Relaxed point defects in MgZrO3 (R3c)

Each is one defect in a periodic cell, named by the atoms that it adds and removes. Nearby atoms may have rearranged, and its site needn't be the most stable one. Unless it was free, the lattice is the bulk crystal's, which may come from another functional.

One interstitial C atom (CMg16O48Zr16, charge +2), loosely relaxed in r2SCAN:
81
Lattice="-5.288 -9.1591 0 -10.576 0 0 -5.288 -3.053 -9.491" pbc="T T T"
Mg -13.222 -7.635 -9.48
Zr -18.51 -10.686 -8.884
Zr -13.245 -10.604 -8.85
Zr -10.639 -6.172 -8.85
Zr -15.78 -6.128 -8.849
O -7.193 -6.11 -8.155
O -9.627 -4.459 -8.154
O -6.979 -3.178 -8.159
O -9.799 -10.864 -8.022
O -15.062 -10.815 -7.979
O -17.729 -8.984 -8.022
O -12.407 -8.991 -7.957
O -14.801 -7.662 -7.957
O -9.546 -7.638 -7.978
O -12.455 -6.25 -7.956
O -15.055 -4.45 -7.978
O -12.135 -3.056 -8.022
Mg -15.891 -9.162 -7.135
Mg -10.565 -9.183 -7.135
Mg -13.208 -4.559 -7.134
Mg -7.932 -4.581 -6.957
Zr -13.22 -7.634 -6.451
Zr -7.963 -7.601 -6.527
Zr -5.302 -3.098 -6.525
Zr -10.531 -3.047 -6.527
O -16.625 -10.559 -5.686
O -8.986 -9.122 -5.688
O -14.048 -3.22 -5.685
O -11.331 -10.567 -5.629
O -14.273 -9.163 -5.579
O -16.706 -7.806 -5.628
O -11.371 -7.782 -5.58
O -14.019 -5.959 -5.579
O -8.735 -5.944 -5.618
O -6.351 -4.595 -5.619
O -11.626 -4.529 -5.627
O -8.71 -3.205 -5.618
Mg -18.507 -10.684 -5.088
Mg -10.585 -6.069 -4.745
Mg -5.319 -6.135 -4.744
Mg -7.894 -1.541 -4.746
Zr -15.838 -9.196 -4.138
Zr -10.558 -9.121 -4.137
Zr -13.264 -4.586 -4.135
Zr -7.934 -4.581 -4.032
O -7.246 -9.536 -3.308
O -12.372 -9.32 -3.255
O -15.106 -7.526 -3.254
O -12.185 -6.056 -3.255
O -12.564 -2.701 -3.304
O -3.985 -1.511 -3.307
O -9.781 -7.482 -3.248
O -6.915 -6.156 -3.245
O -9.807 -4.675 -3.243
O -4.498 -4.73 -3.248
O -7.078 -2.912 -3.244
O -9.521 -1.531 -3.248
C -2.644 -1.526 -2.723
Mg -13.221 -7.634 -2.394
Mg -7.96 -7.743 -2.345
Mg -10.66 -2.977 -2.345
Mg -5.182 -3.022 -2.346
Zr -10.571 -6.068 -1.742
Zr -5.328 -6.122 -1.742
Zr -7.904 -1.554 -1.743
O -13.959 -9.03 -0.884
O -6.365 -7.661 -0.894
O -11.644 -7.576 -0.885
O -14.062 -6.297 -0.884
O -8.736 -6.225 -0.854
O -6.11 -4.455 -0.854
O -11.385 -4.402 -0.891
O -8.955 -3.065 -0.853
O -6.052 -1.682 -0.891
O -8.8 -8.913 -0.82
O -3.75 -3.166 -0.819
O -11.251 -1.667 -0.818
Zr -2.647 -1.53 -0.431
Mg -15.791 -9.131 -0.045
Mg -10.64 -9.111 -0.045
Mg -13.233 -4.66 -0.044

One interstitial C atom (CMg16O48Zr16, charge +4), loosely relaxed in r2SCAN:
81
Lattice="-5.288 -9.1591 0 -10.576 0 0 -5.288 -3.053 -9.491" pbc="T T T"
Zr -18.51 -10.687 -9.077
Zr -13.239 -10.576 -8.829
Zr -10.661 -6.178 -8.83
Zr -15.758 -6.147 -8.827
O -7.191 -6.093 -8.092
O -9.614 -4.465 -8.091
O -6.996 -3.187 -8.093
O -15.057 -10.847 -7.977
O -12.384 -8.976 -7.958
O -14.8 -7.688 -7.958
O -9.521 -7.618 -7.977
O -12.476 -6.238 -7.958
O -15.085 -4.438 -7.977
O -9.663 -10.866 -7.904
O -17.799 -9.104 -7.9
O -12.205 -2.935 -7.901
Mg -15.893 -9.179 -7.156
Mg -10.546 -9.178 -7.156
Mg -13.222 -4.547 -7.156
Mg -7.933 -4.582 -6.837
Zr -13.219 -7.633 -6.463
Zr -7.973 -7.56 -6.474
Zr -10.496 -3.06 -6.475
Zr -5.333 -3.124 -6.474
Mg -18.508 -10.687 -6.22
O -16.621 -10.567 -5.66
O -8.981 -9.114 -5.661
O -14.06 -3.222 -5.659
O -11.325 -10.562 -5.632
O -14.255 -9.176 -5.579
O -16.707 -7.814 -5.629
O -11.367 -7.758 -5.579
O -14.041 -5.966 -5.58
O -8.743 -5.93 -5.551
O -6.36 -4.608 -5.551
O -11.635 -4.528 -5.629
O -8.697 -3.205 -5.551
Mg -5.338 -6.159 -4.727
Mg -10.595 -6.039 -4.727
Mg -7.863 -1.545 -4.727
Zr -15.794 -9.213 -4.182
Zr -10.567 -9.071 -4.182
Zr -13.302 -4.618 -4.181
Zr -7.933 -4.581 -3.955
O -7.28 -9.566 -3.251
O -12.358 -9.332 -3.264
O -15.121 -7.534 -3.263
O -12.183 -6.04 -3.263
O -12.578 -2.658 -3.253
O -3.947 -1.523 -3.252
C -2.647 -1.53 -3.259
O -9.778 -7.481 -3.234
O -6.924 -6.177 -3.202
O -9.82 -4.658 -3.203
O -4.5 -4.729 -3.234
O -7.056 -2.91 -3.204
O -9.522 -1.532 -3.233
Mg -13.221 -7.635 -2.501
Mg -7.99 -7.723 -2.294
Mg -5.182 -3.057 -2.297
Mg -10.627 -2.96 -2.296
Zr -10.583 -6.05 -1.748
Zr -5.333 -6.142 -1.747
Zr -7.882 -1.551 -1.749
O -14.005 -9.034 -0.927
O -11.617 -7.615 -0.926
O -14.041 -6.255 -0.924
O -8.744 -8.986 -0.803
O -6.345 -7.665 -0.834
O -8.743 -6.249 -0.844
O -11.397 -4.415 -0.832
O -6.084 -4.448 -0.844
O -3.711 -3.082 -0.803
O -8.973 -3.046 -0.844
O -11.341 -1.676 -0.803
O -6.057 -1.664 -0.834
Zr -2.645 -1.529 -0.178
Mg -15.794 -9.163 -0.017
Mg -10.607 -9.1 -0.018
Mg -13.258 -4.64 -0.016
Mg -7.933 -4.581 -0.012

One interstitial C atom (CMg16O48Zr16, charge -4), loosely relaxed in r2SCAN:
81
Lattice="-5.288 -9.1591 0 -10.576 0 0 -5.288 -3.053 -9.491" pbc="T T T"
Mg -15.89 -12.168 -9.475
Mg -10.608 -12.13 -9.363
Zr -13.183 -10.679 -8.878
Zr -15.924 -6.091 -8.851
Zr -10.611 -6.107 -8.865
Zr -18.584 -10.718 -8.772
O -7.247 -6.333 -8.154
O -15.06 -10.833 -7.987
O -17.735 -9.043 -8.002
O -12.42 -9.003 -7.981
O -9.607 -7.673 -8.024
O -14.854 -7.628 -7.98
O -12.461 -6.249 -8.006
O -9.838 -4.431 -7.977
O -12.139 -3.089 -7.993
O -6.91 -3.024 -7.973
O -15.094 -4.516 -7.87
O -9.775 -10.94 -7.824
Mg -7.997 -4.575 -7.277
Mg -10.584 -9.272 -7.1
Mg -15.895 -9.184 -7.149
Mg -13.19 -4.568 -7.073
Zr -7.998 -7.598 -6.561
Zr -13.201 -7.653 -6.504
Zr -10.58 -3.072 -6.446
Zr -5.284 -3.265 -6.153
O -6.555 -4.927 -6.04
O -16.702 -7.837 -5.698
O -13.953 -5.997 -5.665
O -13.874 -3.135 -5.686
O -16.646 -10.523 -5.612
O -14.27 -9.153 -5.616
O -9 -9.138 -5.631
O -11.377 -7.787 -5.631
O -8.815 -6.023 -5.645
O -11.614 -4.552 -5.61
O -8.715 -3.204 -5.63
O -11.399 -10.593 -5.543
Mg -15.85 -6.19 -5.05
Mg -7.926 -10.651 -4.749
Mg -10.591 -6.015 -4.711
Mg -7.985 -1.539 -4.715
Zr -7.615 -4.608 -4.206
Zr -15.895 -9.118 -4.114
Zr -10.628 -9.113 -4.107
Zr -13.502 -4.527 -4.025
C -5.181 -4.322 -4
O -7.134 -9.26 -3.25
O -15.035 -7.435 -3.343
O -12.126 -6.145 -3.29
O -12.465 -9.262 -3.209
O -9.782 -7.526 -3.211
O -7.011 -6.256 -3.232
O -9.682 -4.747 -3.239
O -12.442 -2.817 -3.247
O -7.336 -2.797 -3.201
O -9.625 -1.468 -3.223
O -4.244 -1.398 -3.215
Mg -10.57 -3.11 -2.453
Mg -5.357 -2.909 -2.419
Mg -13.24 -7.571 -2.308
Mg -7.959 -7.647 -2.299
O -14.054 -4.792 -2.123
Zr -5.239 -5.888 -2.004
Zr -10.592 -6.081 -1.807
Zr -7.998 -1.522 -1.702
Zr -2.613 -1.507 -1.742
O -8.743 -8.994 -0.862
O -11.662 -7.596 -0.861
O -6.369 -7.572 -0.857
O -11.378 -4.417 -0.921
O -6.126 -4.36 -0.892
O -6.149 -1.623 -0.864
O -14.071 -9.106 -0.771
O -8.786 -6.238 -0.833
O -9.038 -3.049 -0.837
O -11.387 -1.617 -0.803
O -14.241 -6.564 -0.672
O -3.744 -2.794 -0.731
Mg -13.326 -4.652 -0.24
Mg -7.969 -4.579 -0.026

One interstitial C atom (CMg16O48Zr16, charge -3, atomic moments summing to 0.7 μB), loosely relaxed in r2SCAN:
81
Lattice="-5.288 -9.1591 0 -10.576 0 0 -5.288 -3.053 -9.491" pbc="T T T"
Mg -15.877 -12.183 -9.471
Mg -10.606 -12.148 -9.384
Zr -13.185 -10.69 -8.866
Zr -15.925 -6.102 -8.855
Zr -18.567 -10.701 -8.8
Zr -10.608 -6.102 -8.849
O -7.205 -6.295 -8.072
O -15.055 -10.839 -7.982
O -17.731 -9.046 -7.997
O -12.42 -9.005 -7.985
O -9.594 -7.676 -8.031
O -14.852 -7.631 -7.984
O -12.462 -6.252 -8.009
O -9.835 -4.429 -7.955
O -12.147 -3.079 -8.004
O -6.897 -3.027 -7.953
O -9.772 -10.924 -7.856
O -15.106 -4.504 -7.887
Mg -7.989 -4.576 -7.203
Mg -10.584 -9.253 -7.111
Mg -15.889 -9.184 -7.144
Mg -13.196 -4.575 -7.104
Zr -7.995 -7.616 -6.563
Zr -13.203 -7.659 -6.506
Zr -10.588 -3.071 -6.448
Zr -5.261 -3.203 -6.219
O -6.513 -4.834 -5.903
O -16.71 -7.84 -5.69
O -13.955 -5.989 -5.679
O -13.868 -3.14 -5.697
O -11.398 -10.591 -5.561
O -16.647 -10.525 -5.612
O -14.274 -9.153 -5.617
O -9.007 -9.151 -5.626
O -11.379 -7.79 -5.623
O -8.791 -6.01 -5.641
O -11.618 -4.567 -5.602
O -8.735 -3.209 -5.61
Mg -15.837 -6.226 -5.032
Mg -7.92 -10.655 -4.749
Mg -10.588 -6.047 -4.714
Mg -7.984 -1.534 -4.714
Zr -15.901 -9.135 -4.115
Zr -10.616 -9.134 -4.105
Zr -13.422 -4.554 -4.07
Zr -7.716 -4.604 -4.147
C -5.159 -4.372 -3.991
O -15.044 -7.439 -3.351
O -7.144 -9.268 -3.251
O -12.159 -6.116 -3.273
O -12.424 -2.832 -3.266
O -12.459 -9.276 -3.219
O -9.809 -7.519 -3.211
O -7.034 -6.251 -3.218
O -9.691 -4.75 -3.241
O -7.329 -2.809 -3.2
O -9.611 -1.472 -3.222
O -4.248 -1.446 -3.216
Mg -10.571 -3.097 -2.441
Mg -5.357 -2.944 -2.387
Mg -7.975 -7.661 -2.301
Mg -13.241 -7.596 -2.327
O -3.651 -4.633 -2.223
Zr -5.272 -5.929 -2.001
Zr -10.598 -6.091 -1.774
Zr -7.994 -1.521 -1.696
Zr -2.613 -1.518 -1.743
O -8.73 -8.997 -0.863
O -11.647 -7.615 -0.868
O -6.355 -7.566 -0.855
O -11.412 -4.419 -0.923
O -6.123 -4.369 -0.896
O -6.14 -1.638 -0.863
O -14.071 -9.077 -0.799
O -14.156 -6.492 -0.752
O -8.792 -6.242 -0.831
O -9.035 -3.057 -0.85
O -11.378 -1.629 -0.823
O -3.71 -2.782 -0.672
Mg -2.787 -4.623 -0.293
Mg -7.961 -4.582 -0.023

One interstitial C atom (CMg16O48Zr16, charge +3, atomic moments summing to 0.7 μB), loosely relaxed in r2SCAN:
81
Lattice="-5.288 -9.1591 0 -10.576 0 0 -5.288 -3.053 -9.491" pbc="T T T"
Zr -18.509 -10.687 -8.902
Zr -13.242 -10.594 -8.847
Zr -10.649 -6.174 -8.846
Zr -15.774 -6.136 -8.847
O -7.199 -6.087 -8.144
O -9.604 -4.466 -8.144
O -6.998 -3.193 -8.145
O -9.793 -10.872 -8.015
O -15.059 -10.823 -7.984
O -17.738 -8.986 -8.015
O -12.4 -8.988 -7.957
O -14.802 -7.668 -7.958
O -9.54 -7.632 -7.984
O -12.46 -6.246 -7.956
O -15.064 -4.447 -7.984
O -12.132 -3.046 -8.015
Mg -15.898 -9.167 -7.151
Mg -10.556 -9.188 -7.151
Mg -13.209 -4.549 -7.151
Mg -7.933 -4.582 -6.908
Zr -13.22 -7.634 -6.466
Zr -7.965 -7.588 -6.523
Zr -10.521 -3.052 -6.523
Zr -5.314 -3.106 -6.522
O -16.613 -10.559 -5.679
O -8.991 -9.111 -5.679
O -14.057 -3.233 -5.679
O -11.321 -10.565 -5.63
O -14.259 -9.17 -5.577
O -16.71 -7.815 -5.629
O -11.371 -7.767 -5.577
O -14.032 -5.967 -5.576
O -8.734 -5.944 -5.599
O -6.353 -4.594 -5.599
O -11.633 -4.522 -5.627
O -8.712 -3.207 -5.599
Mg -18.508 -10.687 -5.26
Mg -5.34 -6.143 -4.739
Mg -10.582 -6.046 -4.739
Mg -7.876 -1.555 -4.74
Zr -15.793 -9.193 -4.158
Zr -10.583 -9.082 -4.156
Zr -13.286 -4.627 -4.157
Zr -7.933 -4.581 -4.007
O -7.264 -9.54 -3.286
O -12.373 -9.32 -3.255
O -15.104 -7.526 -3.254
O -12.186 -6.058 -3.255
O -12.562 -2.681 -3.286
O -3.974 -1.522 -3.285
O -9.781 -7.482 -3.237
O -6.914 -6.161 -3.235
O -9.81 -4.673 -3.234
O -4.497 -4.731 -3.236
O -7.074 -2.909 -3.235
O -9.52 -1.53 -3.237
C -2.645 -1.528 -2.919
Mg -13.221 -7.635 -2.392
Mg -7.968 -7.722 -2.33
Mg -10.635 -2.98 -2.33
Mg -5.196 -3.042 -2.329
Zr -10.578 -6.064 -1.74
Zr -5.326 -6.131 -1.739
Zr -7.896 -1.549 -1.739
O -13.963 -9.029 -0.888
O -6.367 -7.665 -0.885
O -11.642 -7.579 -0.888
O -14.058 -6.294 -0.888
O -8.738 -6.237 -0.851
O -6.098 -4.451 -0.851
O -11.387 -4.397 -0.884
O -8.965 -3.057 -0.851
O -6.047 -1.684 -0.883
O -8.778 -8.954 -0.824
O -3.725 -3.126 -0.823
O -11.298 -1.664 -0.825
Zr -2.645 -1.527 -0.309
Mg -15.79 -9.136 -0.05
Mg -10.636 -9.108 -0.051
Mg -13.237 -4.659 -0.05
Mg -7.933 -4.581 -0.004

One interstitial C atom (CMg38O114Zr38), loosely relaxed in r2SCAN:
191
Lattice="7.932 10.6856 4.7455 13.22 -1.5265 -4.7455 -5.288 12.2121 -4.7455" pbc="T T T"
O 8.717 9.29 -7.981
O 6.326 10.684 -7.986
O 8.713 12.041 -7.982
Mg 10.568 9.137 -7.098
Mg 5.275 9.155 -7.113
Mg 7.895 13.7 -7.109
Zr 10.608 6.106 -6.452
Zr 2.639 10.674 -6.47
Zr 7.918 10.675 -6.469
Zr 10.5 15.21 -6.488
O 12.386 15.14 -5.68
O 9.756 16.942 -5.699
O 12.13 18.291 -5.664
O 12.458 3.207 -5.615
O 9.553 4.588 -5.603
O 12.498 5.934 -5.62
O 7.132 5.954 -5.627
O 4.49 7.774 -5.605
O 9.792 7.773 -5.606
O 1.599 9.153 -5.591
O 6.877 9.151 -5.622
O 12.159 9.169 -5.591
O -0.797 10.522 -5.595
O 4.484 10.53 -5.614
O 9.764 10.554 -5.626
O 1.852 12.347 -5.613
O 7.136 12.353 -5.603
O 12.415 12.36 -5.621
O 4.24 13.739 -5.61
O 9.525 13.727 -5.596
O 7.138 15.104 -5.597
Mg 7.933 7.625 -4.756
Mg 13.197 16.79 -4.764
Mg 10.618 3.067 -4.721
Mg 2.653 7.625 -4.693
Mg 13.195 7.653 -4.682
Mg 0.008 12.196 -4.735
Mg 5.28 12.209 -4.743
Mg 10.573 12.212 -4.727
Mg 7.914 16.799 -4.747
Mg 15.834 21.348 -4.744
Zr 10.565 -0.004 -4.106
Zr 7.955 4.579 -4.106
Zr 13.32 4.58 -4.083
Zr 0.023 9.14 -4.069
Zr 5.294 9.157 -4.092
Zr 10.554 9.195 -4.09
Zr -2.664 13.65 -4.085
Zr 2.645 13.731 -4.101
Zr 7.911 13.74 -4.079
Zr 13.205 13.75 -4.117
Zr 10.568 18.319 -4.131
Zr 15.854 18.306 -4.094
O 6.11 1.67 -3.255
O 6.105 4.417 -3.266
O 6.361 7.621 -3.274
O -1.852 15.367 -3.252
O 14.004 15.417 -3.259
O 1.036 16.8 -3.254
O 11.613 16.797 -3.259
O 8.726 -0.162 -3.24
O 11.359 1.654 -3.237
O 14.261 2.956 -3.227
O 3.695 3.05 -3.238
O 8.995 3.061 -3.237
O 11.412 4.42 -3.184
O 3.438 6.248 -3.23
O 8.74 6.253 -3.242
O 1.061 7.622 -3.182
O 11.52 7.722 -3.162
O -1.83 8.999 -3.222
O 3.474 9.035 -3.209
O 8.703 9.032 -3.24
O 14.002 9.058 -3.21
O 0.796 10.832 -3.237
O 6.08 10.838 -3.237
O 11.36 10.868 -3.243
O 16.649 10.85 -3.241
O -1.591 12.173 -3.231
O 3.694 12.216 -3.237
O 8.973 12.225 -3.229
O 14.258 12.249 -3.238
O 0.796 13.583 -3.243
O 6.076 13.598 -3.23
O 11.368 13.609 -3.246
O 16.658 13.601 -3.242
O 3.429 15.41 -3.235
O 8.726 15.416 -3.247
O 6.328 16.797 -3.222
O 16.924 16.805 -3.218
O 3.412 18.173 -3.233
O 8.734 18.164 -3.248
O 14 18.173 -3.25
O 11.357 19.974 -3.247
O 13.712 6.395 -3.094
Mg 7.961 1.518 -2.369
Mg -0.036 6.093 -2.408
Mg 5.299 6.092 -2.437
Mg 10.592 6.098 -2.356
Mg 15.675 6.208 -2.424
Mg 2.64 10.693 -2.363
Mg 7.921 10.705 -2.356
Mg 13.205 10.726 -2.362
Mg -0.006 15.263 -2.382
Mg 5.279 15.271 -2.361
Mg 10.571 15.275 -2.364
Mg 15.863 15.273 -2.372
Mg 7.934 19.838 -2.352
Zr 5.323 3.003 -1.758
Zr 7.944 7.655 -1.752
Zr -0.016 3.044 -1.722
Zr 10.59 3.069 -1.729
Zr 18.47 7.62 -1.738
Zr -0.001 12.207 -1.718
Zr 5.275 12.214 -1.722
Zr 10.573 12.227 -1.717
Zr 15.867 12.215 -1.723
Zr 2.639 16.799 -1.727
Zr 7.934 16.791 -1.726
Zr 13.216 16.799 -1.738
Zr 5.298 21.352 -1.714
Zr 2.701 7.67 -1.647
Zr 13.145 7.685 -1.649
O 4.645 7.504 -0.963
O 4.239 1.521 -0.856
O 1.832 2.804 -0.884
O 7.153 2.891 -0.871
O 4.561 4.686 -0.915
O 6.93 6.074 -0.888
O 15.034 7.507 -0.853
O 7.146 9.312 -0.866
O 17.698 9.297 -0.872
O 1.811 9.373 -0.879
O 12.356 9.401 -0.85
O 4.229 10.701 -0.86
O 9.512 10.712 -0.856
O 14.802 10.703 -0.861
O 20.089 10.675 -0.872
O 1.842 12.1 -0.866
O 7.116 12.071 -0.858
O 12.418 12.103 -0.86
O 17.712 12.073 -0.864
O 4.486 13.894 -0.865
O 9.774 13.896 -0.867
O 15.085 13.895 -0.876
O 1.575 15.28 -0.877
O 6.88 15.272 -0.859
O 12.167 15.281 -0.869
O 4.478 16.649 -0.861
O 9.771 16.648 -0.855
O 1.838 18.46 -0.863
O 4.229 19.839 -0.859
O 1.812 21.208 -0.867
O 1.838 0.106 -0.841
O 9.789 4.723 -0.846
O 1.788 5.86 -0.835
O 12.132 6.135 -0.796
O 9.748 7.494 -0.836
O 7.147 18.456 -0.849
Mg 2.78 4.305 -0.054
Mg 7.962 4.547 0.004
Mg 5.288 9.182 -0.007
Mg 10.54 9.181 0.026
Mg 15.849 9.169 0.007
Mg 7.932 13.741 0.009
Mg 2.633 13.761 0.008
Mg 13.233 13.758 -0.013
Mg 5.288 18.318 0.02
C 2.283 6.668 0.326
Zr 5.401 6.12 0.529
Zr 2.606 10.708 0.643
Zr 13.2 10.691 0.649
Zr 5.277 15.26 0.644
Zr 10.561 6.111 0.669
Zr 7.919 10.689 0.654
Zr 10.583 15.271 0.655
O 3.316 5.952 1.146
O 6.07 7.769 1.498
O 11.368 7.783 1.521
O 3.661 9.181 1.503
O 8.973 9.172 1.521
O 14.254 9.163 1.509
O 6.071 10.529 1.504
O 11.367 10.543 1.534
O 8.716 12.358 1.504
O 6.334 13.744 1.513
O 8.739 15.118 1.526
O 6.069 16.935 1.506
Mg 7.919 7.643 2.391
Mg 5.275 12.206 2.373
Mg 10.565 12.206 2.381

One interstitial C atom (CMg38O114Zr38, charge -2), relaxed in r2SCAN:
191
Lattice="7.932 10.6856 4.7455 13.22 -1.5265 -4.7455 -5.288 12.2121 -4.7455" pbc="T T T"
Mg 7.945 10.678 -9.476
O 6.357 10.68 -7.963
O 8.747 12.063 -7.973
O 8.755 9.317 -7.949
Mg 5.291 9.155 -7.115
Mg 10.588 9.162 -7.089
Mg 7.931 13.735 -7.126
Zr 10.571 6.112 -6.452
Zr 2.645 10.676 -6.485
Zr 7.941 10.675 -6.461
Zr 10.594 15.29 -6.504
O 12.421 3.189 -5.612
O 9.525 4.589 -5.589
O 7.13 5.971 -5.589
O 12.431 5.956 -5.614
O 4.502 7.774 -5.612
O 9.781 7.776 -5.578
O 1.603 9.144 -5.622
O 6.894 9.158 -5.587
O 12.164 9.168 -5.608
O -0.744 10.537 -5.61
O 4.493 10.534 -5.629
O 9.779 10.54 -5.587
O 1.854 12.342 -5.619
O 7.146 12.36 -5.618
O 12.412 12.363 -5.625
O 4.244 13.73 -5.626
O 9.535 13.759 -5.621
O 7.135 15.119 -5.619
O 12.438 15.138 -5.628
O 9.774 16.932 -5.624
O 12.102 18.381 -5.587
Mg 2.648 7.616 -4.764
Mg 5.29 12.206 -4.751
Mg 13.235 16.844 -4.797
Mg 10.571 3.037 -4.738
Mg 7.931 7.633 -4.65
Mg 13.207 7.635 -4.743
Mg 0.017 12.217 -4.736
Mg 10.578 12.223 -4.737
Mg 7.944 16.794 -4.745
Zr 10.569 -0.052 -4.124
Zr 7.925 4.595 -4.079
Zr 13.212 4.573 -4.105
Zr 0.003 9.158 -4.107
Zr 5.282 9.158 -4.102
Zr 10.549 9.158 -4.068
Zr -2.638 13.747 -4.104
Zr 2.649 13.731 -4.107
Zr 7.94 13.741 -4.115
Zr 13.219 13.756 -4.114
Zr 10.607 18.324 -4.118
Zr 15.872 18.328 -4.083
O 6.1 1.664 -3.259
O 3.683 3.033 -3.256
O 14.267 3.052 -3.25
O 6.056 4.407 -3.287
O 3.411 6.242 -3.286
O 1.031 7.607 -3.268
O 3.426 9.017 -3.259
O 13.997 9.014 -3.25
O 6.071 10.849 -3.276
O 16.623 10.85 -3.252
O 3.692 12.213 -3.257
O 3.472 15.372 -3.258
O 1.104 16.737 -3.286
O 8.726 -0.156 -3.247
O 11.357 1.661 -3.244
O 8.977 3.061 -3.236
O 11.368 4.437 -3.241
O 14.001 6.249 -3.244
O 8.685 6.251 -3.188
O 11.606 7.629 -3.235
O 6.318 7.652 -3.198
O -1.824 9.019 -3.222
O 8.738 8.986 -3.192
O 0.792 10.826 -3.237
O 11.369 10.833 -3.234
O -1.594 12.215 -3.241
O 8.984 12.216 -3.25
O 14.254 12.226 -3.24
O 0.801 13.578 -3.248
O 6.095 13.594 -3.247
O 11.377 13.59 -3.25
O 16.659 13.602 -3.242
O -1.84 15.415 -3.248
O 8.732 15.401 -3.246
O 14 15.387 -3.194
O 6.353 16.776 -3.247
O 11.635 16.792 -3.242
O 16.957 16.822 -3.184
O 3.499 18.142 -3.204
O 8.728 18.156 -3.247
O 14.024 18.175 -3.225
O 11.374 19.99 -3.228
Mg 7.938 1.518 -2.375
Mg -0.019 6.079 -2.372
Mg 5.252 6.075 -2.412
Mg 10.533 6.115 -2.356
Mg 15.868 6.113 -2.366
Mg 2.638 10.696 -2.377
Mg 7.931 10.69 -2.384
Mg 13.212 10.69 -2.372
Mg 0.015 15.274 -2.398
Mg 5.292 15.265 -2.369
Mg 10.582 15.26 -2.381
Mg 15.872 15.281 -2.367
Mg 7.953 19.827 -2.378
Zr 2.589 7.624 -1.762
Zr 5.285 3.05 -1.736
Zr 10.58 3.041 -1.739
Zr 13.208 7.629 -1.732
Zr -0.014 12.218 -1.726
Zr 5.307 12.224 -1.739
Zr 10.568 12.194 -1.718
Zr 15.847 12.228 -1.732
Zr 2.627 16.784 -1.738
Zr 7.934 16.785 -1.736
Zr 13.226 16.781 -1.735
Zr 5.34 21.395 -1.707
Zr 7.831 7.623 -1.559
O 6.857 5.937 -0.995
O 4.432 7.443 -0.985
O 7.056 9.444 -1.014
O 1.869 0.149 -0.851
O 4.247 1.526 -0.864
O 1.849 2.901 -0.872
O 7.137 2.868 -0.892
O 4.468 4.695 -0.906
O 9.79 4.713 -0.861
O 1.573 6.094 -0.884
O 12.16 6.106 -0.875
O 15.029 7.495 -0.866
O 1.831 9.306 -0.881
O 12.42 9.304 -0.872
O 17.765 9.296 -0.876
O 4.186 10.72 -0.912
O 9.525 10.691 -0.862
O 14.827 10.676 -0.889
O 1.823 12.074 -0.869
O 7.127 12.083 -0.877
O 12.425 12.058 -0.874
O 17.688 12.07 -0.869
O 4.493 13.876 -0.867
O 9.776 13.874 -0.875
O 15.07 13.891 -0.871
O 1.586 15.241 -0.877
O 6.893 15.258 -0.865
O 12.162 15.261 -0.876
O 4.506 16.626 -0.88
O 9.778 16.631 -0.886
O 7.138 18.455 -0.865
O 4.281 19.858 -0.856
O 9.735 7.488 -0.822
O 20.123 10.707 -0.825
O 1.906 21.214 -0.848
O 1.991 18.282 -0.584
Mg 5.164 9.161 -0.193
Mg 7.935 4.53 -0.002
Mg 2.66 4.593 -0.007
Mg 15.913 9.138 -0.038
Mg 10.586 9.179 0.024
Mg 2.638 13.74 0
Mg 7.928 13.698 0.019
Mg 13.22 13.734 -0.006
Mg 5.284 18.308 0.013
Zr 10.6 6.098 0.648
Zr 5.338 6.156 0.589
Zr 2.622 10.699 0.643
Zr 13.256 10.676 0.637
Zr 10.569 15.243 0.63
Zr 5.285 15.273 0.635
Zr 7.831 10.571 0.655
C 6.43 8.019 1.071
O 3.434 5.97 1.476
O 11.395 7.764 1.515
O 14.283 9.145 1.497
O 3.649 9.157 1.457
O 9.133 9.241 1.536
O 11.447 10.553 1.534
O 6.032 10.743 1.501
O 8.679 12.306 1.508
O 6.325 13.774 1.531
O 8.733 15.1 1.498
O 6.077 16.937 1.511
O 6.12 7.127 2.271
Mg 8.11 7.669 2.361
Mg 10.553 12.198 2.353
Mg 5.24 12.259 2.414
Zr 5.403 9.087 2.799
Zr 7.934 13.716 3.008
